Relaxed point defects in ZnTiO3 (R3c)

Each is one defect in a periodic cell, named by the atoms that it adds and removes. Nearby atoms may have rearranged, and its site needn't be the most stable one. Unless it was free, the lattice is the bulk crystal's, which may come from another functional.

Cu in place of one Zn atom (CuO114Ti38Zn37, charge +2, atomic moments summing to 1 μB), loosely relaxed in r2SCAN:
190
Lattice="7.6239 10.2706 4.584 12.7066 -1.4672 -4.584 -5.0826 11.7378 -4.584" pbc="T T T"
Cu 7.624 10.273 -8.943
O 8.285 8.896 -7.614
O 6.109 10.39 -7.622
O 8.489 11.527 -7.618
Zn 5.084 8.799 -6.878
Zn 10.175 8.808 -6.882
Zn 7.621 13.21 -6.876
Ti 2.545 10.269 -6.151
Ti 10.171 5.874 -6.149
Ti 7.627 10.275 -6.105
Ti 10.164 14.675 -6.15
O 12.06 2.967 -5.271
O 9.176 4.557 -5.274
O 6.719 5.674 -5.269
O 11.802 5.677 -5.267
O 4.427 7.39 -5.277
O 9.506 7.402 -5.289
O 6.644 8.94 -5.28
O 11.722 8.948 -5.275
O 1.555 8.956 -5.27
O -0.922 10.091 -5.265
O 4.196 10.081 -5.285
O 9.271 10.092 -5.277
O 1.898 11.792 -5.278
O 6.959 11.794 -5.283
O 12.062 11.791 -5.274
O 9.172 13.34 -5.287
O 4.094 13.359 -5.271
O 6.724 14.486 -5.271
O 11.802 14.477 -5.273
O 9.517 16.191 -5.272
O 11.737 17.768 -5.268
Zn 10.175 2.958 -4.59
Zn 2.538 7.339 -4.588
Zn 7.625 7.326 -4.578
Zn 12.712 7.334 -4.587
Zn 0.018 11.73 -4.591
Zn 5.074 11.745 -4.578
Zn 10.178 11.745 -4.579
Zn 7.628 16.146 -4.587
Zn 12.693 16.137 -4.592
Ti 10.148 0.041 -3.893
Ti 7.624 4.402 -3.854
Ti 12.712 4.405 -3.854
Ti 0.002 8.805 -3.856
Ti 5.078 8.801 -3.853
Ti 10.175 8.802 -3.853
Ti -2.498 13.205 -3.895
Ti 2.543 13.21 -3.855
Ti 7.626 13.218 -3.853
Ti 12.712 13.208 -3.857
Ti 10.166 17.61 -3.855
Ti 15.228 17.576 -3.893
O 8.546 -0.191 -2.98
O 5.737 1.513 -2.972
O 10.822 1.51 -2.977
O 3.536 3.082 -2.985
O 8.617 3.074 -2.986
O 13.698 3.073 -2.986
O 5.987 4.206 -2.969
O 11.071 4.209 -2.982
O 3.199 5.919 -2.974
O 8.28 5.916 -2.978
O 13.366 5.915 -2.975
O 0.986 7.48 -2.98
O 6.073 7.479 -2.987
O 11.157 7.477 -2.984
O -1.639 8.612 -2.981
O 3.444 8.613 -2.98
O 8.532 8.613 -2.985
O 13.613 8.613 -2.974
O 0.655 10.322 -2.981
O 5.739 10.319 -2.985
O 10.823 10.319 -2.982
O 15.904 10.321 -2.976
O -1.556 11.885 -2.983
O 3.53 11.883 -2.983
O 8.613 11.883 -2.99
O 13.702 11.882 -2.975
O 0.902 13.014 -2.983
O 5.989 13.015 -2.982
O 11.075 13.013 -2.98
O 16.159 13.014 -2.972
O -1.894 14.707 -2.981
O 3.196 14.725 -2.97
O 8.283 14.725 -2.979
O 13.365 14.726 -2.983
O 0.988 16.287 -2.977
O 6.073 16.283 -2.979
O 11.158 16.283 -2.987
O 16.228 16.298 -2.983
O 3.447 17.413 -2.978
O 8.531 17.419 -2.976
O 13.618 17.418 -2.979
O 10.824 19.126 -2.98
Zn 7.625 1.47 -2.289
Zn 0.004 5.865 -2.29
Zn 5.086 5.874 -2.284
Zn 10.168 5.871 -2.294
Zn 15.258 5.877 -2.291
Zn 2.543 10.273 -2.295
Zn 7.627 10.275 -2.298
Zn 12.706 10.273 -2.285
Zn 0.003 14.674 -2.289
Zn 5.087 14.673 -2.283
Zn 10.169 14.674 -2.296
Zn 15.248 14.673 -2.288
Zn 7.616 19.079 -2.292
Ti 0.016 2.919 -1.563
Ti 5.086 2.943 -1.57
Ti 10.167 2.944 -1.561
Ti 2.544 7.337 -1.564
Ti 7.628 7.34 -1.566
Ti 12.711 7.339 -1.563
Ti 17.802 7.358 -1.56
Ti 0.009 11.737 -1.562
Ti 5.086 11.738 -1.566
Ti 10.166 11.741 -1.567
Ti 15.245 11.737 -1.569
Ti 2.549 16.138 -1.569
Ti 7.626 16.143 -1.565
Ti 12.703 16.138 -1.562
Ti 5.063 20.544 -1.559
O 1.793 0.039 -0.662
O 4.079 1.594 -0.697
O 1.653 2.748 -0.7
O 6.715 2.748 -0.68
O 4.429 4.447 -0.681
O 9.511 4.456 -0.688
O 1.553 6.018 -0.687
O 6.636 6.021 -0.684
O 11.722 6.017 -0.686
O 4.181 7.148 -0.678
O 9.263 7.146 -0.687
O 14.349 7.143 -0.686
O 1.89 8.856 -0.688
O 6.97 8.858 -0.696
O 12.054 8.856 -0.683
O 17.127 8.864 -0.701
O 19.398 10.344 -0.666
O 4.096 10.42 -0.689
O 9.181 10.417 -0.692
O 14.27 10.422 -0.678
O 11.803 11.545 -0.682
O 16.915 11.547 -0.691
O 1.642 11.551 -0.683
O 6.723 11.551 -0.691
O 4.435 13.26 -0.687
O 9.516 13.258 -0.692
O 14.598 13.251 -0.686
O 1.564 14.826 -0.682
O 6.64 14.822 -0.681
O 11.722 14.818 -0.687
O 4.175 15.955 -0.675
O 9.264 15.95 -0.684
O 1.881 17.686 -0.699
O 6.975 17.664 -0.691
O 4.094 19.208 -0.699
O 1.676 20.439 -0.659
Zn 2.54 4.409 -0.002
Zn 7.623 4.409 -0.001
Zn 5.083 8.808 -0.003
Zn 10.167 8.804 -0.003
Zn 15.246 8.8 -0.002
Zn 2.55 13.207 -0.001
Zn 7.628 13.208 -0.006
Zn 12.706 13.202 -0.002
Zn 5.093 17.609 -0.002
Ti 5.087 5.879 0.736
Ti 10.17 5.872 0.728
Ti 2.542 10.272 0.729
Ti 7.626 10.273 0.721
Ti 12.701 10.271 0.736
Ti 5.089 14.671 0.736
Ti 10.165 14.68 0.727
O 3.448 5.676 1.609
O 5.748 7.39 1.626
O 10.815 7.389 1.61
O 8.618 8.946 1.587
O 13.696 8.948 1.604
O 3.537 8.951 1.604
O 5.984 10.075 1.591
O 11.062 10.085 1.626
O 8.279 11.792 1.591
O 6.075 13.34 1.619
O 8.531 14.476 1.61
O 5.738 16.19 1.609
Zn 7.639 7.344 2.271
Zn 5.088 11.729 2.275
Zn 10.158 11.752 2.258

Cr in place of one Ti atom (CrO48Ti15Zn16, charge +2), loosely relaxed in r2SCAN:
80
Lattice="-5.0826 -8.8034 0 -10.1652 0 0 -5.0826 -2.9345 -9.1681" pbc="T T T"
Zn -12.704 -7.329 -9.167
Zn -7.635 -7.34 -9.162
Zn -10.162 -2.943 -9.165
Ti -10.168 -5.868 -8.47
Ti -17.808 -10.276 -8.409
Ti -12.696 -10.28 -8.409
Ti -15.249 -5.85 -8.409
O -9.147 -7.16 -7.574
O -11.796 -6.106 -7.576
O -9.559 -4.34 -7.572
O -14.34 -10.471 -7.539
O -9.307 -10.492 -7.526
O -17.148 -8.755 -7.539
O -12.031 -8.785 -7.519
O -14.257 -7.179 -7.541
O -6.708 -6.023 -7.518
O -14.606 -4.297 -7.51
O -11.761 -2.796 -7.518
O -6.587 -2.811 -7.524
Zn -15.249 -8.803 -6.879
Zn -10.125 -8.761 -6.935
Zn -12.69 -4.461 -6.938
Zn -7.685 -4.386 -6.938
Ti -12.713 -7.359 -6.146
Ti -7.607 -7.334 -6.146
Ti -10.182 -2.924 -6.146
Cr -5.083 -2.939 -6.106
O -13.754 -3.036 -5.354
O -10.818 -10.396 -5.345
O -15.91 -10.225 -5.258
O -13.688 -8.666 -5.259
O -8.645 -8.661 -5.285
O -11.051 -7.56 -5.267
O -16.146 -7.52 -5.263
O -13.343 -5.789 -5.287
O -8.255 -5.794 -5.26
O -11.187 -4.256 -5.26
O -5.921 -4.175 -5.344
O -8.506 -3.155 -5.289
Zn -10.163 -5.871 -4.632
Zn -7.617 -10.226 -4.523
Zn -15.21 -5.9 -4.525
Zn -7.662 -1.482 -4.527
Ti -15.251 -8.803 -3.843
Ti -10.136 -8.719 -3.824
Ti -12.649 -4.471 -3.822
Ti -7.716 -4.413 -3.825
O -11.798 -9.014 -3.025
O -6.726 -8.989 -2.97
O -14.588 -7.289 -2.969
O -6.623 -5.704 -3.024
O -4.178 -4.589 -3.025
O -12.074 -2.883 -3.02
O -6.968 -2.891 -3.021
O -9.182 -1.328 -2.972
O -4.102 -1.322 -3.024
O -9.488 -7.269 -2.935
O -11.717 -5.755 -2.935
O -9.293 -4.582 -2.934
Zn -12.71 -7.381 -2.254
Zn -7.583 -7.316 -2.257
Zn -10.201 -2.908 -2.255
Zn -5.081 -2.935 -2.32
Ti -5.078 -5.87 -1.556
Ti -7.628 -1.477 -1.556
Ti -2.548 -1.465 -1.553
Ti -10.167 -5.871 -1.489
O -13.352 -8.755 -0.681
O -8.263 -8.766 -0.654
O -6.077 -7.186 -0.684
O -13.625 -6.069 -0.659
O -5.735 -4.352 -0.699
O -8.611 -2.774 -0.657
O -3.528 -2.793 -0.699
O -11.069 -1.668 -0.682
O -5.984 -1.66 -0.702
O -11.152 -7.201 -0.644
O -8.517 -6.059 -0.647
O -10.825 -4.35 -0.641
Zn -5.085 -8.801 -0.001

Cr in place of one Ti atom (CrO48Ti15Zn16, charge -1, atomic moments summing to 2.7 μB), loosely relaxed in r2SCAN:
80
Lattice="-5.0826 -8.8034 0 -10.1652 0 0 -5.0826 -2.9345 -9.1681" pbc="T T T"
Zn -12.714 -7.339 -9.165
Zn -5.085 -2.937 -9.163
Ti -17.794 -10.272 -8.436
Ti -12.705 -10.269 -8.436
Ti -15.254 -5.866 -8.436
Ti -10.168 -5.868 -8.415
O -14.348 -10.46 -7.561
O -17.134 -8.755 -7.558
O -12.059 -8.746 -7.563
O -14.261 -7.194 -7.562
O -6.728 -6.069 -7.565
O -11.708 -2.79 -7.569
O -9.246 -10.469 -7.535
O -9.194 -7.208 -7.547
O -11.811 -6.037 -7.545
O -14.61 -4.365 -7.537
O -9.49 -4.36 -7.544
O -6.64 -2.772 -7.538
Zn -15.248 -8.803 -6.871
Zn -10.179 -8.835 -6.837
Zn -12.728 -4.373 -6.838
Zn -7.59 -4.398 -6.837
Cr -5.084 -2.935 -6.248
Ti -12.707 -7.335 -6.14
Ti -7.63 -7.34 -6.141
Ti -10.165 -2.94 -6.141
O -15.906 -10.222 -5.262
O -13.693 -8.665 -5.265
O -16.144 -7.524 -5.268
O -11.072 -7.513 -5.265
O -8.283 -5.834 -5.26
O -11.138 -4.258 -5.262
O -8.541 -3.11 -5.252
O -10.801 -10.175 -5.248
O -8.587 -8.655 -5.247
O -13.364 -5.843 -5.246
O -6.119 -4.265 -5.248
O -13.578 -3.167 -5.249
Zn -12.675 -10.275 -4.621
Zn -5.095 -5.837 -4.624
Zn -12.73 -1.497 -4.623
Zn -10.165 -5.867 -4.545
Ti -10.187 -8.853 -3.877
Ti -12.745 -4.36 -3.877
Ti -7.572 -4.39 -3.878
Ti -15.252 -8.802 -3.849
O -11.812 -8.991 -2.954
O -6.72 -8.991 -2.965
O -14.594 -7.292 -2.964
O -9.525 -7.298 -2.978
O -11.72 -5.707 -2.982
O -6.636 -5.732 -2.955
O -9.249 -4.598 -2.981
O -4.187 -4.596 -2.952
O -12.048 -2.881 -2.952
O -6.971 -2.88 -2.952
O -9.183 -1.321 -2.968
O -4.091 -1.325 -2.955
Zn -12.697 -7.314 -2.307
Zn -7.648 -7.339 -2.306
Zn -10.152 -2.952 -2.309
Zn -5.084 -2.934 -2.284
Ti -10.168 -5.872 -1.589
Ti -5.091 -5.873 -1.563
Ti -7.626 -1.464 -1.562
Ti -2.54 -1.475 -1.563
O -13.365 -8.759 -0.669
O -8.272 -8.758 -0.672
O -11.155 -7.189 -0.686
O -6.065 -7.196 -0.669
O -13.611 -6.066 -0.677
O -8.526 -6.066 -0.69
O -10.812 -4.354 -0.684
O -5.738 -4.356 -0.669
O -8.611 -2.788 -0.674
O -3.527 -2.793 -0.672
O -11.066 -1.656 -0.675
O -5.984 -1.659 -0.675
Zn -10.165 -8.799 -0.001
Zn -12.703 -4.407 -0.001

Cr in place of one Ti atom (CrO48Ti15Zn16, charge +1, atomic moments summing to 0.9 μB), loosely relaxed in r2SCAN:
80
Lattice="-5.0826 -8.8034 0 -10.1652 0 0 -5.0826 -2.9345 -9.1681" pbc="T T T"
Zn -12.703 -7.331 -9.165
Zn -7.628 -7.342 -9.159
Zn -10.165 -2.943 -9.16
Zn -5.093 -2.933 -9.154
Ti -17.811 -10.274 -8.415
Ti -12.697 -10.271 -8.416
Ti -15.253 -5.853 -8.407
Ti -10.16 -5.878 -8.448
O -9.175 -7.188 -7.554
O -11.8 -6.091 -7.57
O -9.535 -4.349 -7.557
O -14.346 -10.469 -7.549
O -9.302 -10.486 -7.529
O -17.149 -8.756 -7.545
O -12.058 -8.764 -7.537
O -14.264 -7.189 -7.543
O -6.726 -6.039 -7.542
O -14.607 -4.343 -7.5
O -11.756 -2.794 -7.528
O -6.585 -2.786 -7.528
Zn -15.253 -8.804 -6.876
Zn -10.165 -8.801 -6.867
Zn -12.697 -4.447 -6.923
Zn -7.645 -4.378 -6.902
Ti -12.717 -7.345 -6.143
Ti -7.617 -7.331 -6.141
Ti -10.182 -2.924 -6.144
Cr -5.055 -2.919 -6.127
O -10.808 -10.283 -5.292
O -15.907 -10.217 -5.263
O -13.685 -8.661 -5.253
O -8.618 -8.647 -5.259
O -16.144 -7.511 -5.266
O -11.068 -7.534 -5.259
O -13.355 -5.783 -5.284
O -8.257 -5.791 -5.266
O -11.188 -4.253 -5.26
O -6.01 -4.153 -5.313
O -8.53 -3.13 -5.275
O -13.729 -3.019 -5.343
Zn -10.152 -5.869 -4.61
Zn -5.084 -5.842 -4.577
Zn -7.619 -1.478 -4.564
Zn -7.611 -10.226 -4.528
Ti -15.24 -8.792 -3.844
Ti -10.163 -8.772 -3.839
Ti -12.664 -4.459 -3.826
Ti -7.674 -4.382 -3.843
O -11.802 -8.999 -2.984
O -6.721 -8.986 -2.967
O -14.591 -7.277 -2.972
O -9.508 -7.278 -2.956
O -6.627 -5.7 -3.016
O -9.282 -4.585 -2.96
O -4.182 -4.578 -3.018
O -12.069 -2.88 -3.012
O -6.983 -2.88 -2.974
O -9.183 -1.318 -2.967
O -4.096 -1.318 -2.987
O -11.729 -5.744 -2.938
Zn -12.717 -7.368 -2.252
Zn -7.607 -7.317 -2.29
Zn -10.187 -2.917 -2.265
Zn -5.085 -2.933 -2.311
Ti -5.085 -5.869 -1.564
Ti -10.163 -5.876 -1.517
Ti -7.629 -1.477 -1.549
Ti -2.549 -1.464 -1.548
O -13.365 -8.754 -0.669
O -8.266 -8.763 -0.656
O -6.079 -7.183 -0.688
O -13.621 -6.066 -0.67
O -8.516 -6.061 -0.668
O -10.821 -4.356 -0.663
O -5.733 -4.349 -0.697
O -8.616 -2.781 -0.655
O -3.525 -2.794 -0.683
O -11.067 -1.665 -0.68
O -5.986 -1.658 -0.685
O -11.153 -7.198 -0.65

Cr in place of one Ti atom (CrO114Ti37Zn38, atomic moments summing to 1.8 μB), loosely relaxed in r2SCAN:
190
Lattice="7.6239 10.2706 4.584 12.7066 -1.4672 -4.584 -5.0826 11.7378 -4.584" pbc="T T T"
O 8.251 8.871 -7.522
O 6.104 10.421 -7.521
O 8.535 11.545 -7.521
Zn 5.104 8.808 -6.85
Zn 10.151 8.804 -6.868
Zn 7.628 13.203 -6.866
Cr 7.625 10.292 -6.19
Ti 10.165 5.863 -6.144
Ti 2.536 10.269 -6.142
Ti 10.17 14.676 -6.144
O 12.052 2.98 -5.263
O 9.18 4.542 -5.268
O 6.721 5.675 -5.268
O 11.803 5.678 -5.265
O 4.432 7.379 -5.269
O 9.508 7.383 -5.269
O 1.55 8.946 -5.267
O 6.632 8.975 -5.266
O 11.703 8.956 -5.273
O -0.903 10.082 -5.265
O 4.166 10.083 -5.262
O 9.197 10.083 -5.284
O 6.976 11.736 -5.292
O 1.885 11.79 -5.269
O 12.051 11.785 -5.27
O 4.099 13.348 -5.268
O 9.182 13.352 -5.267
O 6.722 14.468 -5.272
O 11.808 14.481 -5.268
O 9.514 16.189 -5.265
O 11.725 17.749 -5.264
Zn 10.162 2.929 -4.581
Zn 2.543 7.339 -4.581
Zn 12.701 7.341 -4.587
Zn 7.604 7.365 -4.614
Zn -5.075 11.74 -4.58
Zn -0.003 11.743 -4.582
Zn 5.092 11.731 -4.597
Zn 10.155 11.722 -4.611
Zn 7.626 16.138 -4.586
Zn 12.713 16.137 -4.58
Ti 7.622 4.408 -3.852
Ti 12.708 4.402 -3.851
Ti 5.104 8.812 -3.867
Ti 10.147 8.794 -3.859
Ti 2.543 13.204 -3.852
Ti 7.628 13.205 -3.862
Ti 12.702 13.2 -3.852
Ti 10.175 -0.004 -3.842
Ti -0.004 8.803 -3.849
Ti -2.545 13.204 -3.84
Ti 10.169 17.61 -3.846
Ti 15.241 17.616 -3.839
O 8.536 -0.191 -2.971
O 5.733 1.514 -2.974
O 10.822 1.51 -2.97
O 3.525 3.078 -2.973
O 8.612 3.08 -2.975
O 13.693 3.08 -2.973
O 5.984 4.211 -2.973
O 11.069 4.209 -2.975
O 3.195 5.914 -2.975
O 8.277 5.917 -2.974
O 13.358 5.919 -2.974
O 0.983 7.481 -2.973
O 6.071 7.48 -2.973
O 11.145 7.484 -2.978
O -1.642 8.614 -2.972
O 3.45 8.607 -2.979
O 8.523 8.611 -2.969
O 13.603 8.614 -2.977
O 0.653 10.319 -2.975
O 5.73 10.324 -2.966
O 10.806 10.321 -2.998
O 15.901 10.316 -2.971
O -1.561 11.879 -2.97
O 3.525 11.883 -2.972
O 8.604 11.875 -2.99
O 13.691 11.878 -2.973
O 0.902 13.011 -2.975
O 5.987 13.008 -2.99
O 11.066 13.012 -2.976
O 16.153 13.011 -2.969
O -1.884 14.722 -2.973
O 3.195 14.72 -2.974
O 8.274 14.711 -2.977
O 13.357 14.715 -2.975
O 0.988 16.287 -2.97
O 6.069 16.279 -2.978
O 11.15 16.279 -2.976
O 16.23 16.288 -2.971
O 3.447 17.416 -2.969
O 8.528 17.413 -2.972
O 13.608 17.409 -2.973
O 10.83 19.12 -2.969
Zn 7.624 1.472 -2.292
Zn 0.005 5.868 -2.285
Zn 5.085 5.874 -2.285
Zn 10.164 5.871 -2.295
Zn 15.245 5.875 -2.284
Zn 2.548 10.262 -2.299
Zn 7.616 10.269 -2.302
Zn 12.694 10.271 -2.291
Zn 0.007 14.671 -2.29
Zn 5.084 14.665 -2.287
Zn 10.161 14.669 -2.294
Zn 15.242 14.669 -2.291
Zn 7.62 19.07 -2.286
Ti -0.002 2.932 -1.556
Ti 5.082 2.936 -1.557
Ti 10.161 2.936 -1.561
Ti 2.545 7.339 -1.564
Ti 7.621 7.335 -1.563
Ti 12.707 7.337 -1.56
Ti 17.793 7.332 -1.555
Ti 0.002 11.736 -1.561
Ti 5.082 11.734 -1.562
Ti 10.161 11.736 -1.569
Ti 15.247 11.734 -1.555
Ti 2.543 16.139 -1.555
Ti 7.62 16.14 -1.558
Ti 12.702 16.133 -1.558
Ti 5.083 20.545 -1.557
O 1.888 0.051 -0.673
O 4.096 1.616 -0.677
O 1.631 2.739 -0.668
O 6.722 2.747 -0.682
O 9.513 4.448 -0.681
O 4.429 4.45 -0.677
O 1.558 6.014 -0.683
O 6.638 6.013 -0.679
O 11.724 6.013 -0.683
O 4.18 7.146 -0.678
O 9.263 7.141 -0.682
O 14.346 7.148 -0.679
O 17.15 8.845 -0.662
O 1.887 8.851 -0.681
O 6.97 8.851 -0.68
O 12.049 8.852 -0.685
O 4.096 10.415 -0.678
O 9.178 10.413 -0.688
O 14.264 10.411 -0.678
O 19.349 10.41 -0.67
O 1.638 11.545 -0.681
O 6.721 11.547 -0.681
O 11.8 11.541 -0.688
O 16.888 11.538 -0.673
O 9.508 13.25 -0.688
O 14.592 13.249 -0.68
O 4.433 13.255 -0.683
O 1.559 14.813 -0.68
O 6.64 14.814 -0.682
O 11.718 14.81 -0.681
O 4.181 15.949 -0.677
O 9.26 15.948 -0.682
O 1.894 17.657 -0.675
O 6.965 17.653 -0.68
O 4.097 19.233 -0.663
O 1.643 20.354 -0.67
Zn 2.539 4.402 0.004
Zn 7.623 4.406 0.006
Zn 5.082 8.804 0.004
Zn 10.162 8.802 0.002
Zn 15.254 8.803 0.008
Zn 2.547 13.203 0.005
Zn 7.622 13.204 0.004
Zn 12.703 13.198 0.004
Zn 5.077 17.611 0.006
Ti 5.083 5.871 0.736
Ti 10.165 5.868 0.732
Ti 2.539 10.27 0.733
Ti 7.623 10.27 0.732
Ti 12.705 10.268 0.733
Ti 5.083 14.67 0.735
Ti 10.164 14.671 0.732
O 3.444 5.682 1.613
O 5.741 7.385 1.616
O 10.816 7.384 1.615
O 8.611 8.949 1.613
O 13.69 8.944 1.607
O 3.528 8.951 1.618
O 5.987 10.079 1.615
O 11.066 10.081 1.612
O 8.276 11.785 1.613
O 6.067 13.346 1.616
O 8.527 14.477 1.614
O 5.738 16.186 1.611
Zn 7.63 7.336 2.301
Zn 5.08 11.734 2.3
Zn 10.164 11.742 2.299

Cr in place of one Ti atom (CrO114Ti37Zn38, charge -2, atomic moments summing to 3.6 μB), relaxed in r2SCAN:
190
Lattice="7.6239 10.2706 4.584 12.7066 -1.4672 -4.584 -5.0826 11.7378 -4.584" pbc="T T T"
O 6.061 10.43 -7.552
O 8.538 11.544 -7.555
O 8.268 8.839 -7.548
Zn 5.115 8.806 -6.856
Zn 10.151 8.839 -6.854
Zn 7.609 13.173 -6.858
Cr 7.629 10.275 -6.266
Ti 10.166 5.868 -6.158
Ti 2.54 10.274 -6.158
Ti 10.167 14.671 -6.157
O 12.052 2.983 -5.275
O 9.181 4.538 -5.282
O 6.72 5.68 -5.281
O 11.809 5.673 -5.282
O 4.416 7.37 -5.273
O 9.508 7.356 -5.258
O 6.583 8.942 -5.267
O 11.742 8.944 -5.269
O 1.55 8.95 -5.282
O 9.298 10.038 -5.268
O -0.902 10.084 -5.278
O 4.16 10.096 -5.261
O 1.882 11.791 -5.279
O 6.994 11.836 -5.264
O 12.055 11.787 -5.279
O 4.104 13.352 -5.283
O 9.206 13.359 -5.26
O 6.717 14.504 -5.276
O 11.814 14.486 -5.281
O 9.52 16.193 -5.281
O 11.728 17.753 -5.275
Zn 10.163 2.928 -4.591
Zn 2.537 7.343 -4.585
Zn 12.703 7.332 -4.582
Zn 7.606 7.375 -4.64
Zn -0.005 11.746 -4.588
Zn 5.121 11.734 -4.645
Zn 10.144 11.705 -4.641
Zn 7.635 16.142 -4.583
Zn 12.714 16.143 -4.593
Ti 10.163 -0.001 -3.866
Ti 7.622 4.419 -3.874
Ti 12.711 4.396 -3.863
Ti -0.01 8.807 -3.864
Ti 5.131 8.815 -3.901
Ti 10.137 8.841 -3.904
Ti -2.535 13.211 -3.872
Ti 2.554 13.207 -3.875
Ti 7.607 13.162 -3.896
Ti 12.695 13.2 -3.873
Ti 10.174 17.62 -3.87
Ti 15.249 17.615 -3.863
O 8.517 -0.185 -2.988
O 5.738 1.516 -2.987
O 10.811 1.528 -2.988
O 3.528 3.077 -2.984
O 8.605 3.089 -2.991
O 13.683 3.067 -2.977
O 5.986 4.216 -2.988
O 11.065 4.223 -2.99
O 3.195 5.912 -2.979
O 8.276 5.92 -2.985
O 13.367 5.91 -2.984
O 0.976 7.483 -2.985
O 6.068 7.482 -2.972
O 11.164 7.489 -2.991
O -1.646 8.631 -2.978
O 3.447 8.601 -2.998
O 8.522 8.607 -2.966
O 13.622 8.615 -2.974
O 0.666 10.316 -2.989
O 5.737 10.327 -2.97
O 10.821 10.323 -2.97
O 15.904 10.323 -2.984
O -1.536 11.884 -2.985
O 3.534 11.886 -2.989
O 8.615 11.883 -2.973
O 13.69 11.88 -2.99
O 0.919 13.017 -2.985
O 5.986 13.019 -2.973
O 11.068 13.013 -2.986
O 16.148 13.016 -2.987
O -1.881 14.732 -2.985
O 3.201 14.725 -2.988
O 8.265 14.723 -2.997
O 13.358 14.713 -2.991
O 0.986 16.285 -2.986
O 6.061 16.288 -2.978
O 11.147 16.276 -2.988
O 16.235 16.28 -2.99
O 3.442 17.418 -2.985
O 8.534 17.419 -2.978
O 13.61 17.406 -2.991
O 10.837 19.125 -2.977
Zn 7.625 1.478 -2.302
Zn 0.005 5.867 -2.299
Zn 5.083 5.877 -2.302
Zn 10.168 5.894 -2.318
Zn 15.252 5.879 -2.293
Zn 2.561 10.262 -2.316
Zn 7.627 10.271 -2.323
Zn 12.703 10.269 -2.301
Zn 0.006 14.669 -2.306
Zn 5.087 14.672 -2.295
Zn 10.145 14.667 -2.316
Zn 15.242 14.673 -2.304
Zn 7.621 19.072 -2.3
Ti 0.001 2.942 -1.579
Ti 5.079 2.943 -1.584
Ti 10.17 2.946 -1.581
Ti 2.552 7.349 -1.588
Ti 7.622 7.346 -1.588
Ti 12.689 7.343 -1.59
Ti 17.791 7.341 -1.579
Ti 0.002 11.736 -1.587
Ti 5.087 11.739 -1.587
Ti 10.167 11.733 -1.586
Ti 15.245 11.738 -1.578
Ti 2.545 16.141 -1.578
Ti 7.626 16.133 -1.591
Ti 12.693 16.138 -1.583
Ti 5.083 20.541 -1.577
O 1.889 0.046 -0.692
O 4.098 1.616 -0.695
O 1.633 2.744 -0.687
O 6.723 2.747 -0.695
O 4.429 4.455 -0.691
O 9.509 4.458 -0.696
O 1.558 6.017 -0.695
O 6.637 6.017 -0.694
O 11.724 6.012 -0.686
O 4.184 7.15 -0.691
O 9.259 7.145 -0.693
O 14.342 7.143 -0.689
O 1.889 8.848 -0.688
O 6.97 8.853 -0.687
O 12.05 8.857 -0.688
O 17.137 8.852 -0.687
O 4.102 10.417 -0.695
O 9.182 10.415 -0.69
O 14.263 10.414 -0.693
O 19.346 10.418 -0.693
O 1.647 11.541 -0.693
O 6.725 11.55 -0.69
O 11.807 11.547 -0.691
O 16.883 11.548 -0.699
O 4.432 13.254 -0.69
O 9.514 13.25 -0.694
O 14.591 13.252 -0.696
O 1.562 14.816 -0.698
O 6.639 14.815 -0.688
O 11.717 14.808 -0.695
O 9.257 15.948 -0.687
O 4.181 15.951 -0.693
O 1.891 17.655 -0.698
O 6.971 17.656 -0.694
O 4.099 19.219 -0.691
O 1.645 20.358 -0.69
Zn 0.004 0.012 0.002
Zn 2.54 4.407 -0.008
Zn 7.622 4.408 -0.014
Zn 5.081 8.809 -0.013
Zn 10.163 8.801 -0.016
Zn 15.246 8.799 -0.009
Zn 2.545 13.203 -0.014
Zn 7.629 13.209 -0.013
Zn 12.705 13.205 -0.009
Zn 5.086 17.608 -0.006
Ti 5.084 5.873 0.714
Ti 10.167 5.871 0.706
Ti 2.543 10.278 0.707
Ti 7.625 10.275 0.71
Ti 12.705 10.273 0.715
Ti 5.084 14.671 0.712
Ti 10.168 14.676 0.704
O 3.445 5.686 1.595
O 5.741 7.385 1.601
O 10.817 7.39 1.598
O 3.535 8.95 1.598
O 13.688 8.948 1.596
O 8.61 8.951 1.598
O 5.99 10.084 1.599
O 11.067 10.083 1.6
O 8.279 11.785 1.602
O 6.066 13.347 1.602
O 8.526 14.475 1.603
O 5.741 16.187 1.595
Zn 7.628 7.339 2.285
Zn 5.082 11.738 2.286
Zn 10.166 11.742 2.286
